Relaxed structures from a DFT study of interstitial H near the interface of amorphous Al2O3 on amorphous InGa3Zn2O8

They can include metastable forms and reference structures, such as a clean host or a free molecule. Learned potentials proposed many of the starting structures, and made any amorphous part.

A periodic cell (Al52Ga30HIn10O158Zn20, charge -1), relaxed in HSE06:
271
Lattice="11 0 0 0 11 0 0 0 25.3497" pbc="T T T"
Ga 8.358 3.931 0.185
O 0.305 9.977 0.315
In 2.556 3.923 0.429
O 7.956 9.315 0.352
H 9.88 0.914 0.509
Zn 3.525 0.707 0.593
O 5.653 7.209 0.7
Ga 5.556 5.277 0.944
Zn 8.228 0.903 1.046
Ga 3.405 7.368 0.992
Ga 9.64 9.095 0.986
O 8.976 5.447 1.139
O 3.696 5.504 1.124
O 1.518 7.666 1.138
O 5.792 3.216 1.182
In 0.01 6.165 1.22
O 2.973 2.306 1.635
O 8.935 2.83 1.63
Zn 10.922 2.692 1.667
O 3.238 10.191 1.751
Zn 1.346 10.199 1.98
O 6.568 0.48 2.084
O 0.697 4.403 2.328
O 9.91 7.756 2.342
O 9.178 10.514 2.341
O 0.696 1.107 2.559
Ga 5.97 2.104 2.611
O 3.959 7.854 2.748
O 5.955 5.504 2.795
Zn 8.337 6.401 2.752
O 7.281 7.976 3.129
Ga 2.443 1.848 3.335
Zn 8.663 3.646 3.332
Ga 5.637 7.278 3.328
In 7.328 10.007 3.346
Ga 3.853 9.86 3.439
Ga 10.284 0.335 3.588
O 4.57 2.495 3.807
Zn 4.702 4.499 3.836
O 0.421 9.77 3.758
O 0.945 6.679 3.885
O 7.208 2.477 3.973
Ga 10.727 8.038 3.978
Ga 1.231 4.775 4.062
O 2.925 0.329 4.217
Zn 2.789 7.123 4.241
O 8.664 5.238 4.325
O 5.465 9.77 4.312
O 9.888 1.962 4.467
O 1.756 2.97 4.591
O 3.094 5.224 4.664
O 3.026 8.855 5.031
O 8.671 10.728 4.954
O 5.233 7.212 5.167
Zn 1.707 10.26 5.213
Ga 8.19 1.568 5.285
Ga 5.372 2.412 5.498
O 5.814 4.228 5.62
O 10.007 8.009 5.652
O 0.496 4.718 5.833
Ga 4.697 8.836 5.932
Zn 10.552 3.029 6.005
O 6.554 1.133 6.119
In 7.708 4.992 6.194
Zn 4.739 5.826 6.367
In 2.409 3.85 6.485
O 8.604 2.907 6.609
Zn 10.694 6.334 6.604
O 3.978 2.413 6.734
In 9.072 9.56 6.696
O 0.593 10.295 6.742
O 4.533 10.407 6.97
O 7.053 9.157 7.203
Ga 6.289 10.813 7.416
O 0.892 2.51 7.485
O 9.117 5.717 7.465
O 1.249 7.063 7.538
O 6.251 5.972 7.65
Zn 1.46 0.66 7.745
O 3.574 5.082 7.732
O 4.207 8.019 7.774
Ga 0.817 8.762 7.836
O 8.771 0.256 8.096
Ga 4.386 1.908 8.434
O 10.064 8.895 8.509
In 7.968 2.241 8.563
Ga 3.838 9.744 8.627
O 6.071 1.173 8.719
Zn 2.833 6.694 8.694
O 3.103 0.698 8.849
In 6.139 7.796 8.76
Ga 5.388 4.822 8.946
O 2.037 9.447 8.975
O 7.065 4.011 9.188
Zn 8.719 5.144 9.237
Ga 0.332 2.742 9.259
O 9.616 3.229 9.577
O 4.425 3.284 9.638
O 5.466 9.703 9.595
O 0.221 0.864 9.71
Ga 9.554 10.936 9.783
O 1.561 3.959 9.887
Ga 9.454 7.926 9.945
O 4.824 6.294 9.97
O 7.737 7.323 9.975
Zn 1.909 0.011 10.343
O 10.012 6.248 10.391
Zn 6.26 0.234 10.568
O 8.188 1.019 10.582
O 2.076 6.893 10.657
Ga 3.046 3.348 10.841
O 9.749 9.486 11.015
In 0.678 5.406 11.212
O 2.977 9.795 11.36
O 2.422 1.733 11.498
In 9.143 2.602 11.702
Zn 7.826 6.302 11.745
Ga 4.428 6.356 11.77
Ga 2.192 8.271 11.899
O 5.317 1.02 12.083
O 10.963 3.549 12.093
O 3.573 4.647 12.052
O 8.181 4.452 12.168
O 6.068 6.904 12.423
Zn 3.669 0.157 12.529
O 10.291 1.057 12.83
Ga 1.066 1.53 12.795
Ga 9.848 9.103 12.867
O 3.493 7.458 12.984
O 8.5 7.833 12.978
O 0.623 8.328 12.998
O 0.657 5.652 13.31
Ga 6.198 1.848 13.425
O 1.975 0.06 13.517
O 8.038 2.101 13.63
Ga 6.745 8.231 13.553
O 6 3.651 13.723
Zn 4.13 4.131 13.782
O 6.581 10.026 13.793
Al 0.156 4.066 13.859
Al 7.83 4.085 13.853
O 1.383 2.793 14.033
Al 0.725 7.072 14.285
O 9.722 10.017 14.46
Ga 9.461 0.937 14.588
O 9.538 4.029 14.61
O 7.507 5.602 14.813
Al 3.767 7.501 14.819
O 4.223 5.707 15.025
O 5.535 1.349 15.132
O 5.793 7.61 15.107
O 3.432 9.305 15.087
Al 2.065 10.474 15.144
O 2.119 6.82 15.275
O 10.36 7.281 15.341
Al 6.502 10.834 15.325
O 3.331 3.437 15.517
Al 5.892 5.796 15.646
Al 8.799 6.492 15.728
Al 1.522 2.524 15.807
O 8.086 0.387 15.91
O 10.576 1.919 15.878
O 0.86 4.307 15.851
Al 2.559 5.141 15.857
O 2.342 0.966 16.033
Al 9.996 8.99 15.967
O 0.739 9.643 16.009
O 8.306 8.209 16.088
Al 4.838 2.705 16.169
Al 9.86 3.575 16.385
O 5.86 4.135 16.506
O 5.795 9.792 16.529
Al 4.132 9.345 16.736
Al 6.652 8.213 16.754
O 9.054 5.195 16.939
O 8.164 2.888 16.963
O 4.107 7.636 17.014
O 6.748 6.378 17.193
Al 7.388 4.439 17.375
Al 8.047 1.224 17.473
O 2.655 5.307 17.602
O 2.969 10.199 17.61
O 4.397 1.944 17.655
O 1.646 2.59 17.746
Al 1.227 9.626 17.735
Al 2.775 1.029 17.888
O 10.272 9.127 18.035
Al 2.937 6.978 18.146
O 10.426 3.489 18.187
O 1.483 7.966 18.216
O 6.633 0.619 18.329
Al 1.286 4.344 18.344
O 9.474 0.834 18.439
O 1.012 0.231 18.514
Al 0.032 1.819 18.496
O 6.967 8.544 18.477
O 0.221 5.743 18.58
Al 7.356 6.841 18.948
Al 9.569 5.077 18.961
Al 10.859 7.444 18.956
O 7.622 4.8 19.094
O 9.104 6.885 19.091
Al 5.228 1.551 19.196
Al 9.561 10.264 19.28
Al 6.483 10.052 19.422
O 4.811 9.358 19.599
O 3.474 0.925 19.652
O 3.542 6.808 19.773
O 6.044 2.926 20.099
O 1.978 4.255 20.064
O 6.045 6.444 20.078
O 0.594 1.902 20.2
O 8.096 10.145 20.21
Al 1.15 0.153 20.394
Al 6.229 4.711 20.535
O 2.23 9.713 20.537
O 5.797 0.474 20.604
Al 4.999 7.844 20.611
O 10.611 10.286 20.647
O 9.897 4.716 20.681
O 0.314 7.495 20.668
Al 3.894 10.46 20.663
Al 3.036 5.501 20.819
Al 1.406 3.023 21.231
O 4.46 4.605 21.372
Al 6.644 1.844 21.456
Al 0.154 5.838 21.548
Al 1.857 8.151 21.532
O 6.371 8.652 21.485
O 8.314 2.386 21.931
O 1.912 6.255 21.934
O 3.717 8.222 21.88
Al 7.727 9.598 21.867
O 7.278 4.916 22.026
Al 8.957 4.242 22.143
O 1.165 0.381 22.171
O 2.793 2.449 22.23
O 0.53 3.967 22.395
Al 10.745 10.132 22.437
O 4.04 10.916 22.466
O 9.218 9.037 22.634
Al 4.22 3.408 22.656
O 7.192 0.12 22.818
O 5.704 2.477 22.815
O 9.89 6.064 22.762
Al 2.603 0.81 22.994
O 0.936 8.847 23.027
Al 8.487 1.362 23.396
Al 6.668 5.82 23.442
O 5.095 6.429 23.37
O 10.03 0.468 23.524
Al 4.341 7.959 23.494
Al 5.492 10.834 23.544
Al 9.361 7.505 23.556
O 9.348 3.813 23.919
O 7.68 7.161 24.008
Al 0.107 3.94 24.07
O 5.551 9.166 24.122
O 4.115 3.535 24.403
O 2.063 0.559 24.613
O 3.015 8.121 24.643
O 5.093 0.925 24.848
O 7.593 2.038 24.788
Al 5.762 2.612 24.762
O 6.703 4.651 24.824
Al 1.165 8.45 24.82
Al 0.262 0.735 24.892
O 0.999 5.109 24.999
O 10.391 7.752 24.979
O 0.515 2.545 25.084
Al 6.735 8.242 25.111

A periodic cell (Al52Ga30HIn10O158Zn20, charge -1), relaxed in HSE06:
271
Lattice="11 0 0 0 11 0 0 0 25.3497" pbc="T T T"
Ga 8.331 3.931 0.162
O 7.755 9.411 0.269
O 0.229 9.918 0.277
In 2.499 3.938 0.436
Zn 3.538 0.722 0.594
O 5.512 7.247 0.648
Zn 7.058 0.216 0.659
Ga 5.496 5.291 0.972
Ga 3.411 7.399 1.006
Ga 9.514 9.108 0.971
O 3.642 5.515 1.117
O 8.858 5.547 1.052
O 5.692 3.225 1.202
In 10.911 6.191 1.212
O 1.465 7.722 1.16
O 3.276 10.074 1.547
O 2.9 2.277 1.646
Zn 10.964 2.876 1.649
O 9.059 2.978 1.573
O 0.282 0.982 1.721
H 7.512 1.43 1.658
Zn 1.455 9.673 1.883
O 0.788 4.485 2.281
O 9.835 7.761 2.332
O 8.951 10.399 2.301
O 5.758 0.061 2.494
Ga 6.143 1.966 2.489
Zn 8.217 6.364 2.727
O 5.936 5.588 2.793
O 3.878 7.886 2.81
Ga 10.282 0.336 3.135
Ga 4.212 10.109 3.127
O 7.201 7.948 3.175
Zn 8.64 3.603 3.282
Ga 2.871 1.964 3.44
Ga 5.534 7.335 3.487
O 0.413 9.81 3.577
In 7.265 9.933 3.587
O 4.674 2.512 3.78
Zn 4.766 4.531 3.853
O 0.935 6.707 3.862
Ga 10.706 8.059 3.948
O 2.99 0.233 4.022
O 7.235 2.374 3.973
Ga 1.266 4.803 4.026
O 9.973 1.782 4.285
O 8.659 5.196 4.269
Zn 2.773 7.146 4.363
O 1.746 2.855 4.543
O 5.33 9.487 4.484
O 3.073 5.144 4.588
Zn 1.725 10.23 5.043
O 8.599 10.621 5.026
Ga 8.298 1.464 5.238
O 4.997 7.094 5.257
Ga 5.521 2.407 5.462
O 5.923 4.22 5.592
O 2.653 8.638 5.584
O 10.089 8.008 5.655
Zn 10.722 2.838 5.833
O 0.5 4.647 5.751
O 6.615 1.069 6.082
Ga 4.438 8.748 6.051
In 7.829 4.927 6.176
In 2.437 3.807 6.44
O 8.741 2.822 6.503
Zn 4.822 5.692 6.498
Zn 10.771 6.286 6.573
O 0.611 10.336 6.628
O 4.084 2.404 6.671
In 9.181 9.561 6.747
O 4.543 10.363 7.051
O 7.172 9.145 7.329
O 0.985 2.432 7.426
O 9.189 5.69 7.445
Ga 6.315 10.757 7.367
Ga 0.965 8.761 7.632
Zn 1.604 0.564 7.715
O 3.495 5.043 7.695
O 6.343 5.888 7.715
O 1.208 6.997 7.666
O 4.265 7.98 7.928
O 8.935 0.275 8.085
Ga 4.49 1.92 8.385
In 8.102 2.185 8.503
O 10.217 8.93 8.506
O 6.167 1.147 8.67
Zn 2.87 6.644 8.663
Ga 3.912 9.736 8.747
In 6.232 7.777 8.807
O 2.074 9.561 8.845
O 3.187 0.784 8.909
Ga 5.648 4.778 9.106
Ga 0.446 2.706 9.202
Zn 8.914 5.107 9.24
O 7.271 3.938 9.264
O 9.736 3.199 9.518
O 4.566 3.288 9.623
O 5.528 9.677 9.697
O 0.296 0.875 9.754
Ga 9.667 10.901 9.771
O 1.671 3.924 9.851
Ga 9.599 7.904 9.891
O 4.986 6.234 10.018
O 7.877 7.284 9.965
Zn 1.952 0.052 10.343
O 10.195 6.243 10.335
Zn 6.346 0.246 10.558
O 8.274 0.99 10.564
O 2.289 6.887 10.714
Ga 3.159 3.329 10.807
O 9.828 9.459 11.009
In 0.841 5.4 11.174
O 3.001 9.81 11.329
O 2.502 1.768 11.56
In 9.17 2.604 11.642
Zn 7.828 6.331 11.742
Ga 4.4 6.389 11.761
Ga 2.234 8.305 11.947
O 0.008 3.553 11.999
O 3.579 4.653 12.043
O 5.365 1.041 12.059
O 8.257 4.481 12.162
O 6.066 6.936 12.415
Zn 3.706 0.186 12.508
Ga 1.115 1.575 12.825
O 10.33 1.125 12.853
Ga 9.862 9.094 12.854
O 3.52 7.495 13.033
O 8.503 7.845 12.988
O 0.653 8.329 13.008
O 0.668 5.651 13.294
Ga 6.217 1.877 13.412
O 2.008 0.088 13.523
Ga 6.739 8.254 13.544
O 8.058 2.131 13.618
O 6.023 3.687 13.679
Al 0.084 4.067 13.71
Al 7.852 4.103 13.834
Zn 4.15 4.164 13.781
O 6.578 10.047 13.791
O 1.315 2.869 14.086
Al 0.733 7.062 14.288
O 9.731 10.037 14.433
Ga 9.47 0.964 14.585
O 9.57 4.054 14.611
O 7.523 5.617 14.801
Al 3.771 7.523 14.867
O 4.236 5.726 15.039
O 5.542 1.38 15.119
O 5.803 7.631 15.111
O 3.41 9.329 15.113
Al 2.053 10.502 15.159
O 2.117 6.808 15.288
O 10.358 7.299 15.329
Al 6.5 10.858 15.319
O 3.334 3.453 15.507
Al 5.909 5.81 15.633
Al 8.796 6.515 15.735
O 8.09 0.398 15.907
O 10.568 1.93 15.903
Al 1.484 2.542 15.854
Al 2.593 5.147 15.892
Al 9.991 9.016 15.941
O 2.327 0.992 16.047
O 0.717 9.682 16.034
O 0.899 4.309 16.111
O 8.311 8.236 16.102
Al 4.832 2.717 16.17
Al 9.872 3.592 16.399
O 5.866 4.144 16.485
O 5.784 9.824 16.525
Al 6.639 8.236 16.747
Al 4.119 9.392 16.756
O 9.044 5.205 16.935
O 8.161 2.896 16.957
O 4.103 7.677 17.008
O 6.745 6.395 17.182
Al 7.383 4.442 17.369
Al 8.042 1.234 17.476
O 2.715 5.341 17.631
O 2.945 10.234 17.635
O 4.395 1.966 17.661
O 1.632 2.564 17.804
Al 1.202 9.654 17.769
Al 2.766 1.057 17.921
O 10.271 9.144 18.087
O 10.393 3.498 18.21
Al 1.25 4.384 18.221
Al 2.946 7.013 18.157
O 1.486 7.992 18.23
O 6.619 0.637 18.334
O 9.451 0.846 18.465
Al 0.009 1.838 18.531
O 0.194 5.779 18.544
O 6.919 8.555 18.476
O 0.966 0.234 18.584
Al 9.555 5.098 18.948
Al 7.329 6.854 18.942
Al 10.832 7.47 18.941
O 7.587 4.816 19.087
O 9.075 6.899 19.08
Al 5.222 1.569 19.21
Al 9.547 10.282 19.321
Al 6.453 10.074 19.416
O 4.777 9.39 19.612
O 3.49 0.955 19.662
O 3.549 6.846 19.786
O 1.93 4.31 20.02
O 6.035 2.94 20.119
O 6.037 6.474 20.101
O 0.533 1.928 20.247
O 8.059 10.134 20.204
Al 1.039 0.184 20.469
Al 6.201 4.728 20.524
O 5.804 0.487 20.626
Al 4.977 7.875 20.629
O 2.155 9.783 20.575
O 9.868 4.742 20.669
O 0.266 7.53 20.656
Al 3.836 10.48 20.671
Al 3.001 5.527 20.796
O 10.507 10.341 20.761
Al 1.36 3.104 21.192
O 4.418 4.61 21.368
Al 6.649 1.856 21.472
Al 0.125 5.872 21.533
Al 1.788 8.197 21.525
O 6.329 8.697 21.524
O 8.319 2.405 21.933
O 1.888 6.312 21.911
O 3.657 8.313 21.861
Al 7.693 9.649 21.87
O 7.233 4.914 22.031
Al 8.929 4.278 22.125
O 2.716 2.478 22.201
O 1.048 0.424 22.256
O 0.524 4.065 22.374
O 3.97 0.004 22.474
Al 4.165 3.391 22.63
Al 10.676 10.214 22.586
O 9.83 6.109 22.727
O 9.15 9.11 22.717
O 7.191 0.169 22.841
O 5.635 2.435 22.818
Al 2.511 0.87 23.003
O 0.858 8.856 23.028
O 5.048 6.487 23.31
Al 6.597 5.825 23.424
Al 8.518 1.469 23.456
Al 9.286 7.523 23.538
Al 4.233 7.983 23.47
Al 5.454 10.884 23.463
O 9.993 0.531 23.854
O 9.338 3.837 23.886
Al 0.094 3.987 24.045
O 7.604 7.176 24.002
O 5.431 9.217 24.086
O 4.046 3.467 24.392
O 2.111 0.577 24.648
O 2.913 8.058 24.623
O 7.55 2.166 24.745
Al 5.759 2.701 24.755
O 6.603 4.664 24.814
Al 1.078 8.422 24.781
O 5.293 0.856 24.962
O 0.552 2.607 25.038
O 0.942 5.181 24.994
O 10.273 7.754 24.989
Al 6.585 8.233 25.024
Al 0.398 0.764 25.209

A periodic cell (Al52Ga30HIn10O158Zn20, net moment 1 μB), relaxed in HSE06:
271
Lattice="11 0 0 0 11 0 0 0 25.3497" pbc="T T T"
Ga 8.372 3.911 0.146
O 0.386 10.077 0.211
O 7.85 9.401 0.255
In 2.684 3.92 0.369
Zn 7.114 0.211 0.488
Zn 3.679 0.695 0.658
O 5.658 7.166 0.683
Ga 5.592 5.272 0.977
Ga 3.381 7.357 0.991
Ga 9.596 9.185 0.979
O 3.726 5.496 1.097
O 1.476 7.589 1.091
O 5.79 3.184 1.15
O 8.938 5.359 1.174
In 10.979 6.133 1.33
H 8.866 1.859 1.514
O 9.166 2.777 1.528
O 2.931 2.309 1.62
Zn 0.245 2.647 1.583
O 3.252 10.167 1.732
Zn 1.362 10.31 1.943
O 6.232 0.373 2.181
O 9.133 10.682 2.151
O 9.843 7.807 2.303
O 0.508 4.363 2.443
O 0.727 1.097 2.587
Ga 5.982 2.133 2.631
O 3.939 7.834 2.721
O 5.976 5.532 2.806
Zn 8.264 6.387 2.778
O 7.253 8.03 3.006
Ga 2.533 1.883 3.392
Zn 8.967 3.631 3.367
Ga 5.625 7.329 3.353
Ga 3.865 9.851 3.431
In 7.325 10.043 3.404
Ga 10.244 0.357 3.536
O 7.383 2.481 3.748
O 0.381 9.782 3.689
O 4.574 2.532 3.804
O 0.89 6.67 3.776
Zn 4.718 4.559 3.891
Ga 10.691 8.052 3.95
Ga 1.213 4.765 4.105
O 2.96 0.322 4.208
Zn 2.732 7.126 4.208
O 8.69 5.254 4.303
O 5.46 9.664 4.32
O 9.914 2.027 4.43
O 1.79 2.979 4.623
O 3.062 5.255 4.635
O 8.72 10.774 4.862
O 2.998 8.843 4.997
Ga 8.176 1.627 5.21
O 5.233 7.175 5.169
Zn 1.678 10.261 5.162
Ga 5.269 2.408 5.545
O 5.818 4.19 5.605
O 10.002 8.031 5.631
O 6.513 1.106 5.938
O 0.477 4.731 5.851
Ga 4.648 8.795 5.946
Zn 10.531 3.028 6.065
In 7.717 5.006 6.176
Zn 4.747 5.814 6.398
O 8.56 2.921 6.563
In 2.367 3.876 6.554
Zn 10.691 6.367 6.619
In 9.116 9.612 6.687
O 0.625 10.305 6.733
O 3.915 2.398 6.773
O 4.513 10.404 6.945
O 7.086 9.194 7.172
Ga 6.277 10.832 7.306
O 0.878 2.517 7.498
O 9.125 5.717 7.456
O 1.26 7.078 7.537
O 6.275 5.96 7.644
Zn 1.5 0.68 7.729
O 3.575 5.09 7.743
O 4.23 8.019 7.753
Ga 0.843 8.783 7.845
O 8.841 0.305 8.043
Ga 4.397 1.91 8.468
In 7.989 2.248 8.549
O 10.086 8.94 8.523
O 6.095 1.17 8.629
Ga 3.859 9.757 8.631
Zn 2.861 6.717 8.69
In 6.178 7.811 8.743
O 3.119 0.696 8.88
Ga 5.444 4.829 8.982
O 2.071 9.428 8.998
O 7.103 4.013 9.234
Zn 8.754 5.153 9.236
Ga 0.35 2.741 9.294
O 9.626 3.232 9.557
O 5.471 9.688 9.603
O 0.245 0.869 9.736
O 4.47 3.291 9.659
Ga 9.586 10.919 9.742
O 1.608 3.971 9.856
Ga 9.478 7.934 9.943
O 4.857 6.313 9.959
O 7.767 7.309 9.968
Zn 1.905 0.007 10.355
O 10.069 6.262 10.358
Zn 6.286 0.215 10.54
O 8.196 0.994 10.549
O 2.17 6.916 10.683
Ga 3.077 3.368 10.844
O 9.769 9.487 11.02
In 0.744 5.442 11.155
O 2.979 9.833 11.399
O 2.449 1.778 11.548
In 9.114 2.586 11.658
Zn 7.816 6.3 11.741
Ga 4.409 6.394 11.748
Ga 2.212 8.305 11.93
O 10.976 3.53 11.973
O 5.343 1.034 12.056
O 3.568 4.682 12.052
O 8.237 4.464 12.195
O 6.062 6.91 12.419
Zn 3.675 0.217 12.529
Ga 1.083 1.588 12.825
O 10.302 1.125 12.861
Ga 9.852 9.09 12.854
O 3.502 7.477 13.014
O 8.503 7.825 12.986
O 0.641 8.329 13.016
O 0.622 5.643 13.281
Ga 6.204 1.866 13.404
O 1.977 0.123 13.548
Ga 6.743 8.24 13.533
O 8.041 2.123 13.64
O 6.008 3.67 13.723
Al 0.045 4.056 13.669
Zn 4.144 4.171 13.773
O 6.591 10.032 13.794
Al 7.842 4.08 13.865
O 1.283 2.886 14.097
Al 0.731 7.048 14.274
O 9.739 10.027 14.436
Ga 9.473 0.953 14.589
O 9.574 4.043 14.632
O 7.53 5.595 14.829
Al 3.761 7.503 14.839
O 5.545 1.362 15.116
O 4.241 5.716 15.05
O 5.809 7.617 15.107
O 3.389 9.31 15.104
Al 2.036 10.493 15.155
O 2.114 6.777 15.278
O 10.373 7.283 15.336
Al 6.512 10.852 15.317
O 3.33 3.439 15.504
Al 5.913 5.798 15.643
Al 8.816 6.496 15.735
O 8.108 0.385 15.908
O 10.578 1.913 15.924
Al 1.477 2.521 15.857
Al 2.604 5.129 15.9
Al 9.998 8.996 15.921
O 2.323 0.973 16.064
Al 4.849 2.717 16.144
O 8.324 8.218 16.097
O 0.715 9.672 16.052
O 0.907 4.282 16.19
Al 9.907 3.587 16.416
O 5.878 4.137 16.506
O 5.785 9.816 16.522
Al 6.646 8.225 16.722
Al 4.116 9.379 16.73
O 8.191 2.897 16.959
O 9.079 5.205 16.957
O 4.115 7.67 17.01
O 6.765 6.386 17.19
Al 7.41 4.443 17.364
Al 8.092 1.235 17.459
O 4.413 1.957 17.634
O 2.736 5.33 17.641
O 2.965 10.216 17.653
O 1.644 2.527 17.843
Al 1.211 9.642 17.776
Al 2.792 1.045 17.909
O 10.292 9.116 18.115
Al 1.263 4.366 18.207
Al 2.964 7.003 18.153
O 6.657 0.638 18.295
O 10.412 3.474 18.255
O 1.512 7.99 18.267
O 6.962 8.559 18.445
O 9.471 0.833 18.496
O 0.984 0.196 18.644
Al 0.043 1.815 18.577
O 0.224 5.765 18.582
Al 7.368 6.863 18.922
Al 9.585 5.082 18.97
Al 10.864 7.456 18.97
O 7.63 4.802 19.092
O 9.106 6.887 19.129
Al 5.259 1.576 19.16
Al 6.496 10.087 19.333
Al 9.568 10.254 19.317
O 3.541 0.951 19.641
O 4.844 9.361 19.626
O 3.562 6.843 19.788
O 1.96 4.284 20.025
O 6.064 2.945 20.078
O 6.072 6.473 20.075
O 8.073 10.065 20.201
O 0.572 1.875 20.324
Al 1.068 0.158 20.527
Al 6.261 4.734 20.484
O 5.864 0.489 20.573
Al 4.995 7.84 20.631
Al 3.911 10.489 20.615
O 9.922 4.718 20.702
O 0.318 7.514 20.695
O 2.219 9.813 20.688
Al 3.034 5.503 20.777
O 10.547 10.307 20.763
Al 1.425 3.084 21.197
O 4.476 4.615 21.331
Al 6.682 1.864 21.399
Al 0.165 5.843 21.558
Al 1.856 8.139 21.564
O 6.301 8.599 21.627
Al 7.688 9.533 21.842
O 8.341 2.348 21.931
O 1.921 6.236 21.934
O 3.689 8.204 21.897
O 7.286 4.897 22.009
O 2.831 2.428 22.129
Al 8.969 4.237 22.136
O 0.572 3.945 22.433
O 4.096 10.923 22.404
O 1.07 0.383 22.472
Al 10.616 9.986 22.503
Al 4.259 3.385 22.57
O 9.146 8.923 22.623
O 7.217 0.05 22.828
O 5.743 2.449 22.788
O 9.915 6.027 22.805
Al 2.704 0.832 22.928
O 0.886 8.786 23.05
Al 8.49 1.314 23.387
Al 6.647 5.775 23.422
O 5.074 6.383 23.398
Al 5.515 10.756 23.446
Al 4.312 7.914 23.495
O 9.919 0.308 23.646
Al 9.338 7.441 23.59
O 9.333 3.762 23.896
Al 0.094 3.803 24.078
O 7.669 7.085 24.055
O 5.498 9.138 24.15
O 4.142 3.448 24.328
Al 0.558 0.609 24.469
O 2.359 0.647 24.592
O 2.99 8.101 24.643
Al 5.816 2.644 24.707
O 7.637 1.94 24.835
O 6.696 4.557 24.775
Al 1.135 8.434 24.841
O 5.312 0.828 24.863
O 0.358 2.295 24.979
O 10.309 7.835 25.016
O 0.942 4.899 25.129
Al 6.689 8.181 25.076
